Relaxed structures from a DFT study of these cases:
- a top Zr atom (originally bonded to 6 O) carrying 2 HCOO (the surface has 2 H on its O atoms) on bare monoclinic ZrO2(-111)
- a top Zr atom (originally bonded to 6 O) carrying 1 HCOO (the surface has 1 H on its O atoms) on bare monoclinic ZrO2(-111)
- the reaction Zr(HCOO)* + HCOOH(g) → Zr(HCOO)2* + H* (on O) at a top Zr atom (originally bonded to 6 O) on bare monoclinic ZrO2(-111)

They can include metastable forms and reference structures, such as a clean host or a free molecule. Learned potentials proposed many of the starting structures, and made any amorphous part.

A slab (C2H4O76Zr36), relaxed in r2SCAN+rVV10 with the first 36 atoms held:
118
Lattice="11.9703 0 0 -4.9808 11.1149 0 0 0 27.5" pbc="T T F"
O 8.003 3.232 6
O 2.352 6.937 6
O -3.298 10.642 6
O 10.682 0.442 6.446
O 5.031 4.147 6.446
O -0.619 7.852 6.446
O 4.436 0.532 6.537
O -1.214 4.237 6.537
O 5.106 7.942 6.537
O 8.232 0.659 6.926
Zr 9.528 2.347 6.899
O 2.582 4.364 6.926
Zr 3.877 6.052 6.899
O -3.069 8.069 6.926
Zr -1.773 9.757 6.899
O 1.8 2.027 7.142
O 8.12 5.732 7.142
O 2.47 9.437 7.142
Zr 3.832 2.599 7.155
Zr -1.819 6.304 7.155
Zr 4.501 10.009 7.155
Zr 6.307 0.128 7.431
Zr 0.589 0.353 7.428
Zr 0.657 3.833 7.431
Zr 6.909 4.058 7.428
Zr 6.976 7.538 7.431
Zr 1.258 7.763 7.428
O 5.876 2.143 7.948
O 0.226 5.848 7.948
O 6.546 9.553 7.948
O -0.562 2.257 8.149
O 5.758 5.962 8.149
O 0.108 9.667 8.149
O 8.593 3.098 8.498
O 2.943 6.803 8.498
O -2.708 10.508 8.498
O 3.772 2.953 9.127
O -1.891 6.628 9.145
O 4.437 10.36 9.143
O 6.697 0.202 9.51
O 1.029 3.916 9.523
O 7.37 7.612 9.517
O 0.247 0.312 9.748
O 6.566 4.011 9.733
O 0.917 7.721 9.725
Zr 6.212 9.487 10.043
Zr 5.564 2.061 10.055
Zr -0.131 5.781 10.076
O 4.261 0.475 10.219
O 4.932 7.884 10.215
O -1.396 4.162 10.289
Zr 6.045 6 10.279
Zr 0.399 9.698 10.286
Zr -0.285 2.31 10.356
Zr 8.606 3.542 10.518
Zr 2.966 7.326 10.494
Zr -2.679 11.006 10.485
O 9.738 1.707 10.578
O 4.096 5.442 10.58
O -1.573 9.141 10.556
Zr 2.809 3.853 10.722
Zr 8.433 0.137 10.792
Zr -2.817 7.541 10.777
O 1.793 1.892 11.072
O 8.101 5.556 11.099
O 2.452 9.304 11.086
O 7.297 1.97 11.3
O 1.668 5.699 11.271
O -3.997 9.391 11.293
O 4.559 2.982 11.617
O -1.065 6.706 11.666
O 5.238 10.354 11.667
O 6.072 6.478 12.333
O 0.375 10.118 12.312
O -0.253 2.689 12.427
O 3.283 7.334 12.629
O -2.398 11.067 12.626
O 8.881 3.584 12.683
O 2.481 3.738 12.839
O 8.095 0.053 12.897
O -3.215 7.448 12.865
Zr 7.811 5.445 13.234
Zr 1.49 1.751 13.251
Zr 2.008 5.748 13.346
Zr 2.083 9.256 13.382
Zr -3.623 9.445 13.372
Zr 7.707 2.047 13.578
Zr 4.504 3.268 13.592
Zr 5.207 10.688 13.642
O 0.272 0.119 13.715
O 5.683 1.514 13.651
O 6.495 3.894 13.675
O 0.112 5.143 13.718
O 0.936 7.544 13.668
Zr -1.118 7.037 13.763
Zr 5.027 7.274 13.834
O 6.44 8.851 13.893
Zr -0.527 10.962 13.892
O 9.776 1.53 14.136
Zr -1.292 3.601 14.074
O -2.36 5.465 14.161
O 3.905 5.402 14.288
O -1.768 9.103 14.257
O 3.975 9.116 14.346
O 3.282 1.745 14.372
O 0.997 10.098 14.797
O 0.457 2.6 14.904
O 6.647 6.322 14.925
O 8.628 3.428 15.428
H 6.412 5.573 15.483
O 7.437 1.626 15.798
H 0.776 2.899 15.757
O -0.769 6.679 15.908
C 8.143 2.567 16.22
O -0.891 4.433 16.178
C -0.788 5.616 16.584
H 8.344 2.66 17.297
H -0.687 5.746 17.674

A slab (C2H4O76Zr36), relaxed in r2SCAN+rVV10 with the first 36 atoms held:
118
Lattice="11.9703 0 0 -4.9808 11.1149 0 0 0 27.5" pbc="T T F"
O 8.003 3.232 6
O 2.352 6.937 6
O -3.298 10.642 6
O 10.682 0.442 6.446
O 5.031 4.147 6.446
O -0.619 7.852 6.446
O 4.436 0.532 6.537
O -1.214 4.237 6.537
O 5.106 7.942 6.537
O 8.232 0.659 6.926
Zr 9.528 2.347 6.899
O 2.582 4.364 6.926
Zr 3.877 6.052 6.899
O -3.069 8.069 6.926
Zr -1.773 9.757 6.899
O 1.8 2.027 7.142
O 8.12 5.732 7.142
O 2.47 9.437 7.142
Zr 3.832 2.599 7.155
Zr -1.819 6.304 7.155
Zr 4.501 10.009 7.155
Zr 6.307 0.128 7.431
Zr 0.589 0.353 7.428
Zr 0.657 3.833 7.431
Zr 6.909 4.058 7.428
Zr 6.976 7.538 7.431
Zr 1.258 7.763 7.428
O 5.876 2.143 7.948
O 0.226 5.848 7.948
O 6.546 9.553 7.948
O -0.562 2.257 8.149
O 5.758 5.962 8.149
O 0.108 9.667 8.149
O 8.593 3.098 8.498
O 2.943 6.803 8.498
O -2.708 10.508 8.498
O 3.773 2.956 9.126
O -1.891 6.63 9.144
O 4.437 10.359 9.144
O 6.698 0.202 9.511
O 1.029 3.918 9.522
O 7.37 7.612 9.518
O 0.247 0.313 9.748
O 6.564 4.011 9.734
O 0.917 7.722 9.725
Zr 6.212 9.488 10.042
Zr 5.564 2.062 10.056
Zr -0.131 5.781 10.074
O 4.261 0.475 10.213
O 4.933 7.882 10.213
O -1.397 4.162 10.283
Zr 6.044 6 10.282
Zr 0.398 9.699 10.285
Zr -0.285 2.312 10.357
Zr 8.607 3.542 10.518
Zr 2.967 7.328 10.494
Zr -2.679 11.009 10.484
O 9.741 1.704 10.579
O 4.098 5.442 10.583
O -1.574 9.142 10.559
Zr 2.809 3.853 10.72
Zr 8.434 0.136 10.792
Zr -2.818 7.542 10.777
O 1.793 1.894 11.069
O 8.099 5.557 11.1
O 2.451 9.307 11.084
O 7.3 1.969 11.299
O 1.667 5.701 11.268
O -3.999 9.393 11.292
O 4.549 2.972 11.617
O -1.066 6.706 11.665
O 5.239 10.342 11.674
O 6.065 6.482 12.344
O 0.375 10.123 12.311
O -0.25 2.699 12.425
O 3.281 7.34 12.624
O -2.39 11.073 12.624
O 8.903 3.581 12.679
O 2.48 3.744 12.839
O 8.097 0.053 12.899
O -3.215 7.456 12.864
Zr 1.495 1.759 13.247
Zr 7.809 5.434 13.236
Zr 2.007 5.755 13.34
Zr 2.085 9.259 13.377
Zr -3.621 9.454 13.366
Zr 7.711 2.049 13.573
Zr 4.507 3.278 13.593
O 6.494 3.895 13.601
Zr 5.212 10.69 13.649
O 0.272 0.129 13.687
O 5.685 1.519 13.655
O 0.108 5.151 13.718
O 0.934 7.55 13.665
Zr -1.118 7.042 13.758
Zr 5.025 7.264 13.848
Zr -0.523 10.971 13.892
O 6.461 8.864 13.978
O 9.777 1.524 14.144
Zr -1.291 3.606 14.073
O -2.366 5.478 14.166
O 3.904 5.415 14.272
O -1.777 9.109 14.266
O 3.981 9.105 14.339
O 3.283 1.751 14.371
O 1 10.1 14.795
O 0.456 2.6 14.903
O 6.673 6.3 14.924
O 8.63 3.44 15.394
H 7.184 6.889 15.487
O 7.41 1.666 15.797
H 0.779 2.903 15.753
O -0.779 6.688 15.911
C 8.118 2.613 16.205
O -0.89 4.44 16.178
C -0.786 5.623 16.585
H 8.296 2.742 17.282
H -0.675 5.751 17.674

A slab (C2H4O76Zr36), relaxed in r2SCAN+rVV10 with the first 36 atoms held:
118
Lattice="11.9703 0 0 -4.9808 11.1149 0 0 0 27.5" pbc="T T F"
O 8.003 3.232 6
O 2.352 6.937 6
O -3.298 10.642 6
O 10.682 0.442 6.446
O 5.031 4.147 6.446
O -0.619 7.852 6.446
O 4.436 0.532 6.537
O -1.214 4.237 6.537
O 5.106 7.942 6.537
O 8.232 0.659 6.926
Zr 9.528 2.347 6.899
O 2.582 4.364 6.926
Zr 3.877 6.052 6.899
O -3.069 8.069 6.926
Zr -1.773 9.757 6.899
O 1.8 2.027 7.142
O 8.12 5.732 7.142
O 2.47 9.437 7.142
Zr 3.832 2.599 7.155
Zr -1.819 6.304 7.155
Zr 4.501 10.009 7.155
Zr 6.307 0.128 7.431
Zr 0.589 0.353 7.428
Zr 0.657 3.833 7.431
Zr 6.909 4.058 7.428
Zr 6.976 7.538 7.431
Zr 1.258 7.763 7.428
O 5.876 2.143 7.948
O 0.226 5.848 7.948
O 6.546 9.553 7.948
O -0.562 2.257 8.149
O 5.758 5.962 8.149
O 0.108 9.667 8.149
O 8.593 3.098 8.498
O 2.943 6.803 8.498
O -2.708 10.508 8.498
O 3.776 2.97 9.121
O -1.885 6.64 9.139
O 4.443 10.368 9.139
O 6.698 0.211 9.512
O 1.02 3.915 9.522
O 7.382 7.613 9.51
O 0.242 0.313 9.745
O 6.569 4.004 9.74
O 0.922 7.735 9.722
Zr 6.224 9.471 10.031
Zr 5.553 2.067 10.052
Zr -0.128 5.797 10.072
O 4.249 0.476 10.167
O 4.934 7.879 10.156
O -1.396 4.167 10.305
Zr 6.063 5.991 10.286
Zr 0.39 9.705 10.283
Zr -0.291 2.313 10.355
Zr 8.609 3.564 10.546
Zr 2.987 7.34 10.492
Zr -2.682 11.017 10.477
O 9.737 1.712 10.599
O 4.12 5.426 10.616
O -1.57 9.156 10.582
Zr 2.803 3.855 10.71
Zr 8.44 0.137 10.771
Zr -2.82 7.534 10.778
O 1.764 1.902 11.072
O 8.131 5.556 11.103
O 2.452 9.316 11.091
O 1.684 5.714 11.235
O 7.294 1.977 11.306
O -3.996 9.397 11.293
O 4.481 2.885 11.622
O -1.066 6.728 11.644
O 5.237 10.314 11.649
O 6.114 6.592 12.28
O 0.409 10.231 12.301
O -0.289 2.674 12.457
O 3.304 7.336 12.609
O -2.4 11.095 12.615
O 8.97 3.538 12.821
O 2.442 3.765 12.827
O 8.157 0.094 12.88
O -3.172 7.488 12.877
Zr 1.485 1.77 13.249
O 6.454 3.909 13.281
Zr 7.751 5.526 13.336
Zr 2.05 5.808 13.295
Zr 2.108 9.274 13.362
Zr -3.598 9.482 13.361
Zr 7.626 2.071 13.502
Zr 4.479 3.331 13.582
O 0.097 5.239 13.575
O 0.945 7.599 13.592
Zr 5.245 10.559 13.621
O 0.262 0.138 13.718
Zr -1.133 7.103 13.75
O 5.699 1.582 13.822
Zr 5.133 7.2 13.895
O 6.473 8.885 13.922
Zr -0.521 10.986 13.899
Zr -1.167 3.786 14.066
O 3.898 5.366 14.242
O -1.743 9.175 14.248
O -2.349 5.525 14.278
O 3.991 9.088 14.344
O 3.269 1.765 14.351
O 9.625 1.317 14.475
O 6.633 6.26 14.791
O 1.031 10.133 14.785
O 0.422 2.612 14.924
H 9.899 1.588 15.36
O 7.56 2.868 15.551
H 0.76 2.994 15.741
O -0.622 6.974 15.845
O 9.679 3.37 16.061
O -0.181 4.795 16.165
C 8.469 3.235 16.344
C -0.25 5.978 16.536
H 8.162 3.44 17.38
H 0.049 6.213 17.572

A slab (C2H4O76Zr36), relaxed in r2SCAN+rVV10 with the first 36 atoms held:
118
Lattice="11.9703 0 0 -4.9808 11.1149 0 0 0 27.5" pbc="T T F"
O 8.003 3.232 6
O 2.352 6.937 6
O -3.298 10.642 6
O 10.682 0.442 6.446
O 5.031 4.147 6.446
O -0.619 7.852 6.446
O 4.436 0.532 6.537
O -1.214 4.237 6.537
O 5.106 7.942 6.537
O 8.232 0.659 6.926
Zr 9.528 2.347 6.899
O 2.582 4.364 6.926
Zr 3.877 6.052 6.899
O -3.069 8.069 6.926
Zr -1.773 9.757 6.899
O 1.8 2.027 7.142
O 8.12 5.732 7.142
O 2.47 9.437 7.142
Zr 3.832 2.599 7.155
Zr -1.819 6.304 7.155
Zr 4.501 10.009 7.155
Zr 6.307 0.128 7.431
Zr 0.589 0.353 7.428
Zr 0.657 3.833 7.431
Zr 6.909 4.058 7.428
Zr 6.976 7.538 7.431
Zr 1.258 7.763 7.428
O 5.876 2.143 7.948
O 0.226 5.848 7.948
O 6.546 9.553 7.948
O -0.562 2.257 8.149
O 5.758 5.962 8.149
O 0.108 9.667 8.149
O 8.593 3.098 8.498
O 2.943 6.803 8.498
O -2.708 10.508 8.498
O 3.765 2.951 9.119
O -1.889 6.624 9.147
O 4.436 10.36 9.144
O 6.695 0.198 9.512
O 1.018 3.914 9.518
O 7.377 7.608 9.516
O 0.242 0.309 9.737
O 6.563 4.005 9.74
O 0.931 7.734 9.726
Zr 6.217 9.476 10.032
Zr 5.558 2.061 10.054
Zr -0.131 5.787 10.07
O 4.259 0.469 10.22
O 4.936 7.882 10.19
Zr -0.292 2.303 10.335
O -1.392 4.165 10.322
Zr 6.06 5.988 10.285
Zr 0.392 9.697 10.288
Zr 2.983 7.337 10.499
Zr -2.682 11.003 10.477
O 9.738 1.7 10.56
Zr 8.599 3.552 10.553
O 4.1 5.44 10.588
O -1.579 9.141 10.556
Zr 2.801 3.858 10.703
Zr 8.435 0.148 10.789
Zr -2.828 7.525 10.787
O 1.769 1.89 11.07
O 8.112 5.548 11.124
O 2.464 9.325 11.115
O 7.28 1.962 11.299
O 1.67 5.707 11.255
O -3.999 9.4 11.29
O 4.504 2.956 11.599
O -1.04 6.737 11.661
O 5.245 10.339 11.659
O 6.069 6.51 12.306
O 0.376 10.095 12.325
O -0.294 2.637 12.438
O 3.279 7.338 12.626
O -2.401 11.073 12.625
O 8.942 3.449 12.719
O 2.437 3.739 12.821
O 8.187 0.122 12.93
O -3.193 7.49 12.866
Zr 1.483 1.751 13.246
Zr 2.043 5.78 13.319
Zr 7.711 5.502 13.372
Zr 2.107 9.251 13.38
Zr -3.598 9.463 13.365
O 6.44 3.865 13.478
O 5.643 1.513 13.597
Zr 7.604 2.076 13.588
Zr 4.447 3.285 13.571
Zr 5.248 10.582 13.623
O 0.268 0.127 13.747
O 0.121 5.178 13.68
Zr -1.114 7.08 13.741
O 0.959 7.563 13.715
Zr 5.111 7.204 13.903
O 6.449 8.884 13.867
Zr -0.521 10.954 13.899
Zr -1.24 3.718 13.985
O -2.333 5.498 14.074
O 3.881 5.351 14.254
O -1.751 9.129 14.276
O 3.263 1.748 14.375
O 3.997 9.105 14.36
O 9.758 1.46 14.513
O 6.63 6.312 14.815
O 1.038 10.142 14.793
O 0.438 2.631 14.894
O 8.41 3.591 15.343
H 9.86 1.487 15.472
H 0.793 2.963 15.72
O 7.15 1.872 15.838
O -0.816 6.673 15.897
O -0.992 4.429 16.138
C 7.745 2.921 16.183
C -0.908 5.61 16.563
H 7.688 3.268 17.225
H -0.899 5.729 17.659

A slab (C2H4O76Zr36), relaxed in r2SCAN+rVV10 with the first 36 atoms held:
118
Lattice="11.9703 0 0 -4.9808 11.1149 0 0 0 27.5" pbc="T T F"
O 8.003 3.232 6
O 2.352 6.937 6
O -3.298 10.642 6
O 10.682 0.442 6.446
O 5.031 4.147 6.446
O -0.619 7.852 6.446
O 4.436 0.532 6.537
O -1.214 4.237 6.537
O 5.106 7.942 6.537
O 8.232 0.659 6.926
Zr 9.528 2.347 6.899
O 2.582 4.364 6.926
Zr 3.877 6.052 6.899
O -3.069 8.069 6.926
Zr -1.773 9.757 6.899
O 1.8 2.027 7.142
O 8.12 5.732 7.142
O 2.47 9.437 7.142
Zr 3.832 2.599 7.155
Zr -1.819 6.304 7.155
Zr 4.501 10.009 7.155
Zr 6.307 0.128 7.431
Zr 0.589 0.353 7.428
Zr 0.657 3.833 7.431
Zr 6.909 4.058 7.428
Zr 6.976 7.538 7.431
Zr 1.258 7.763 7.428
O 5.876 2.143 7.948
O 0.226 5.848 7.948
O 6.546 9.553 7.948
O -0.562 2.257 8.149
O 5.758 5.962 8.149
O 0.108 9.667 8.149
O 8.593 3.098 8.498
O 2.943 6.803 8.498
O -2.708 10.508 8.498
O 3.771 2.966 9.132
O -1.88 6.653 9.124
O 4.44 10.377 9.142
O 6.705 0.215 9.518
O 1.04 3.908 9.519
O 7.359 7.628 9.507
O 0.255 0.327 9.731
O 6.562 4.014 9.736
O 0.907 7.718 9.742
Zr 5.55 2.075 10.048
Zr 6.197 9.488 10.035
Zr -0.085 5.767 10.06
O 4.265 0.462 10.179
O -1.391 4.162 10.248
O 4.916 7.889 10.202
Zr -0.29 2.304 10.326
Zr 6.028 6.021 10.306
Zr 0.419 9.706 10.31
Zr 8.605 3.572 10.494
Zr 2.94 7.306 10.531
Zr -2.664 11.01 10.475
O 9.736 1.728 10.599
O 4.104 5.431 10.596
O -1.545 9.135 10.615
Zr -2.848 7.56 10.711
Zr 8.426 0.134 10.8
Zr 2.799 3.882 10.763
O 1.803 1.89 11.075
O 8.091 5.585 11.069
O 2.467 9.298 11.092
O 7.309 1.997 11.317
O 1.649 5.684 11.307
O -3.997 9.422 11.276
O 4.524 2.902 11.633
O -1.159 6.605 11.609
O 5.268 10.398 11.647
O 6.099 6.588 12.34
O 0.464 10.268 12.323
O -0.211 2.715 12.419
O 3.317 7.313 12.624
O -2.356 11.074 12.614
O 8.965 3.673 12.668
O -3.193 7.486 12.809
O 8.1 0.072 12.892
O 2.47 3.764 12.872
Zr 1.583 1.765 13.202
Zr 7.789 5.525 13.215
O 0.805 7.594 13.307
O 6.548 3.916 13.396
Zr -3.607 9.474 13.362
Zr 7.726 2.074 13.498
Zr 2.129 9.188 13.458
Zr 4.553 3.307 13.593
Zr 2.052 5.775 13.585
Zr -1.147 7.055 13.56
Zr 5.264 10.76 13.605
O 0.334 0.207 13.765
O 0.039 5.249 13.849
Zr -1.309 3.65 13.908
Zr 4.978 7.305 13.899
O 6.497 8.902 13.911
Zr -0.47 10.965 13.913
O 5.804 1.551 13.954
O 9.755 1.613 14.102
O 4.189 5.263 14.097
O -1.739 9.086 14.242
O -2.398 5.524 14.274
O 4.082 9.257 14.277
O 3.316 1.726 14.351
O 6.657 6.329 14.932
O 0.993 10.009 14.851
O 0.643 2.822 14.989
O 2.762 7.238 15.027
O 7.96 3.006 15.544
H 6.4 5.574 15.472
O 1.936 4.563 15.593
C 1.287 3.543 15.842
O 10.093 3.491 16.049
H 2.578 7.15 15.965
C 8.906 3.222 16.349
H 1.236 3.197 16.885
H 8.663 3.183 17.421

A slab (C2H4O76Zr36), relaxed in r2SCAN+rVV10 with the first 36 atoms held:
118
Lattice="11.9703 0 0 -4.9808 11.1149 0 0 0 27.5" pbc="T T F"
O 8.003 3.232 6
O 2.352 6.937 6
O -3.298 10.642 6
O 10.682 0.442 6.446
O 5.031 4.147 6.446
O -0.619 7.852 6.446
O 4.436 0.532 6.537
O -1.214 4.237 6.537
O 5.106 7.942 6.537
O 8.232 0.659 6.926
Zr 9.528 2.347 6.899
O 2.582 4.364 6.926
Zr 3.877 6.052 6.899
O -3.069 8.069 6.926
Zr -1.773 9.757 6.899
O 1.8 2.027 7.142
O 8.12 5.732 7.142
O 2.47 9.437 7.142
Zr 3.832 2.599 7.155
Zr -1.819 6.304 7.155
Zr 4.501 10.009 7.155
Zr 6.307 0.128 7.431
Zr 0.589 0.353 7.428
Zr 0.657 3.833 7.431
Zr 6.909 4.058 7.428
Zr 6.976 7.538 7.431
Zr 1.258 7.763 7.428
O 5.876 2.143 7.948
O 0.226 5.848 7.948
O 6.546 9.553 7.948
O -0.562 2.257 8.149
O 5.758 5.962 8.149
O 0.108 9.667 8.149
O 8.593 3.098 8.498
O 2.943 6.803 8.498
O -2.708 10.508 8.498
O 3.764 2.976 9.136
O -1.884 6.628 9.134
O 4.449 10.387 9.136
O 6.697 0.201 9.515
O 1.052 3.912 9.53
O 7.354 7.627 9.502
O 0.264 0.333 9.746
O 6.558 4.012 9.728
O 0.914 7.703 9.749
Zr 6.197 9.483 10.036
Zr 5.537 2.078 10.065
Zr -0.086 5.761 10.062
O 4.261 0.449 10.186
O 4.904 7.897 10.186
Zr -0.276 2.316 10.336
O -1.387 4.173 10.281
Zr 6.044 6.005 10.282
Zr 0.398 9.696 10.284
Zr 8.596 3.592 10.506
Zr 2.954 7.298 10.537
Zr -2.668 11.003 10.473
O 9.751 1.729 10.6
O 4.103 5.44 10.613
O -1.577 9.132 10.561
Zr -2.861 7.539 10.728
Zr 8.438 0.146 10.762
Zr 2.853 3.856 10.813
O 1.815 1.905 11.119
O 8.083 5.589 11.07
O 2.459 9.301 11.077
O 7.322 1.985 11.286
O -4.017 9.401 11.28
O 1.634 5.66 11.353
O 4.515 2.86 11.629
O -1.104 6.696 11.631
O 5.252 10.366 11.661
O 6.059 6.61 12.281
O 0.39 10.11 12.326
O -0.204 2.698 12.428
O -2.386 11.03 12.596
O 8.952 3.641 12.666
O 3.225 7.331 12.664
O -3.22 7.487 12.827
O 8.091 0.061 12.859
O 2.63 3.82 13.02
Zr 1.561 1.743 13.227
O 6.492 3.848 13.295
Zr 7.65 5.544 13.333
Zr 2.119 9.226 13.362
Zr -3.614 9.482 13.353
Zr 7.718 2.065 13.457
Zr 1.916 5.786 13.546
Zr -1.212 7.009 13.601
Zr 5.215 10.758 13.619
O 0.308 0.225 13.736
O -0.053 5.194 13.701
O 0.833 7.555 13.711
O 5.8 1.421 13.847
Zr 4.604 3.076 13.765
Zr -1.366 3.619 13.896
Zr 5.112 7.407 13.881
Zr -0.516 10.842 13.947
O 6.477 9.003 13.966
O 9.731 1.588 14.099
O -2.443 5.524 14.299
O -1.774 9.072 14.279
O 3.996 9.235 14.324
O 3.29 1.544 14.384
O 3.627 6.161 14.785
O 6.518 6.288 14.78
O 1.034 10.017 14.825
O 0.621 2.812 14.987
H 3.903 5.429 15.389
O 7.936 3.017 15.465
O 4.778 3.973 15.559
O 1.71 4.677 15.594
H 5.594 4.466 15.725
C 1.192 3.588 15.847
O 10.052 3.475 16.039
C 8.854 3.224 16.308
H 1.191 3.233 16.885
H 8.571 3.191 17.369
